Relaxed structures: WC on CdTe(001)

The contact is strained to fit the semiconductor's face, in one or more orientations, and the learned potential PET-MAD chose the terminations. DFT then relaxed each cell, with the semiconductor's middle held.

A periodic cell with two interfaces (C29Cd14Te16W30), relaxed in r2SCAN:
89
Lattice="4.6391 4.6391 0 -4.6391 4.6391 0 -0.6202 2.07 38.8819" pbc="T T T"
Cd -2.32 2.32 0
Cd 2.32 2.32 0
Te -2.32 4.639 1.64
Te 2.32 4.639 1.64
Cd 0 4.639 3.28
Cd 0 9.278 3.28
Te 0 2.32 4.92
Te 0 6.959 4.92
Cd 2.314 6.986 6.547
Cd -2.351 6.899 6.571
Te -1.876 4.616 8.098
Te 2.255 4.636 8.311
Cd 0.249 9.036 9.129
Cd 1.844 4.42 11.168
Te 0.752 1.566 11.33
Te -0.197 7.177 11.488
Te -1.589 3.759 11.806
W -0.658 1.942 13.716
W 0.291 4.737 13.697
W -2.473 5.607 13.712
W -1.56 8.417 13.719
W 1.281 7.486 13.767
C 1.219 2.889 14.464
C 2.165 5.642 14.491
C -0.651 6.543 14.505
C 0.311 9.334 14.479
C -1.53 3.793 14.596
W -0.151 3.32 16.189
W -2.944 4.247 16.197
W 3.559 5.168 16.171
W 0.768 6.096 16.186
W -2.021 7.031 16.166
C 1.702 4.251 17.01
C -1.084 5.175 17.025
C -3.867 6.105 17.01
C 2.63 7.022 17.026
C -0.162 7.949 17.012
W -0.62 1.922 18.681
W 0.309 4.708 18.682
W -2.475 5.636 18.681
W 1.235 7.491 18.681
W -1.549 8.418 18.679
C 1.239 2.852 19.515
C -1.547 3.778 19.515
C 2.164 5.633 19.516
C -0.62 6.563 19.514
C 0.308 9.346 19.512
W -0.154 3.314 21.18
W -2.939 4.242 21.179
W 3.556 5.171 21.18
W 0.772 6.097 21.18
W -2.01 7.026 21.18
C 1.701 4.242 22.018
C -1.082 5.168 22.003
C -3.869 6.104 22.007
C 2.631 7.02 22.008
C -0.155 7.956 22.003
W -0.62 1.921 23.678
W 0.315 4.702 23.678
W -2.473 5.635 23.664
W 1.235 7.486 23.664
W -1.552 8.421 23.679
C -1.557 3.782 24.481
C 2.158 5.629 24.544
C -0.618 6.562 24.462
C -3.397 7.494 24.541
C 0.319 9.338 24.482
W -0.232 3.303 26.154
W -2.936 4.246 26.157
W 0.746 6.18 26.164
W -1.982 6.936 26.159
W -0.997 9.82 26.157
C -1.105 5.199 26.76
C -3.898 6.068 26.807
C 2.66 7.053 26.826
C -0.127 7.925 26.773
Te 1.698 4.233 28.001
Cd -0.691 2.029 28.889
Cd -0.557 6.681 28.92
Te -0.675 4.377 30.685
Te -0.569 9.026 30.69
Cd 1.695 4.388 32.301
Cd -2.938 4.395 32.374
Te -2.94 6.709 33.961
Te 1.699 6.709 33.961
Cd -0.62 2.07 35.602
Cd -0.62 6.709 35.602
Te -0.62 4.39 37.242
Te -0.62 9.029 37.242

A periodic cell with two interfaces (C27Cd13Te17W30), relaxed in r2SCAN:
87
Lattice="4.6391 4.6391 0 -4.6391 4.6391 0 -2.9518 -0.3827 39.1532" pbc="T T T"
Cd -2.32 2.32 0
Cd 2.32 2.32 0
Te -2.32 4.639 1.64
Te 2.32 4.639 1.64
Cd -4.639 4.639 3.28
Cd 0 4.639 3.28
Te 0 2.319 4.92
Te 0 6.959 4.92
Cd -2.305 2.259 6.574
Cd -2.322 7.026 6.589
Te -2.623 4.627 8.107
Te 2.57 4.648 8.347
Cd -0.051 4.799 8.887
Te -1.29 6.237 11.409
Te -0.224 2.571 11.796
Te -3.517 3.614 11.81
W -1.448 4.497 13.703
W -2.333 1.739 13.787
W 1.37 3.627 13.834
W -4.232 5.431 13.835
W -0.489 7.322 13.814
C -0.511 2.682 14.641
C -3.249 3.59 14.648
C 3.225 4.518 14.568
C 0.443 5.453 14.558
C -2.399 6.357 14.57
W -0.967 1.275 16.28
W -0.037 4.063 16.259
W -2.817 4.979 16.27
W 0.892 6.833 16.275
W -1.893 7.763 16.266
C 0.889 2.204 17.102
C -1.891 3.125 17.115
C -4.676 4.047 17.105
C 1.821 4.981 17.101
C -0.965 5.905 17.095
W -2.357 1.735 18.771
W 1.355 3.591 18.769
W -1.427 4.518 18.766
W -4.212 5.447 18.766
W -0.501 7.303 18.768
C -1.429 -0.122 19.604
C -0.499 2.663 19.602
C -3.286 3.591 19.601
C 0.426 5.445 19.603
C -2.357 6.374 19.6
W -0.963 1.269 21.269
W -3.749 2.2 21.267
W -0.033 4.055 21.267
W -2.82 4.982 21.265
W -1.89 7.765 21.269
C -1.895 3.125 22.09
C -4.678 4.05 22.105
C 1.82 4.986 22.098
C -0.961 5.916 22.098
C -3.741 6.832 22.096
W -1.426 4.518 23.734
W -2.365 1.744 23.75
W 1.371 3.584 23.756
W -4.199 5.437 23.765
W -0.503 7.301 23.787
C -0.475 2.662 24.567
C -3.28 3.58 24.589
C -6.044 4.515 24.635
C 0.408 5.466 24.61
C -2.356 6.386 24.643
W -0.992 1.321 26.205
W -0.016 4.045 26.174
W -2.732 4.936 26.193
W -3.669 2.177 26.284
W -2.011 7.86 26.267
C -1.846 3.085 26.818
C 1.788 4.97 26.897
Te -4.518 4.374 28.106
Te -1.038 5.92 28.072
Cd -1.141 2.749 29.003
Cd 1.609 4.047 29.182
Te -2.905 1.746 30.905
Te -3.035 6.428 30.941
Cd -0.639 1.932 32.641
Cd -0.756 6.606 32.595
Te -5.271 4.256 34.233
Te -0.632 4.256 34.233
Cd -2.952 4.256 35.873
Cd 1.687 4.256 35.873
Te -2.952 1.937 37.513
Te -2.952 6.576 37.513
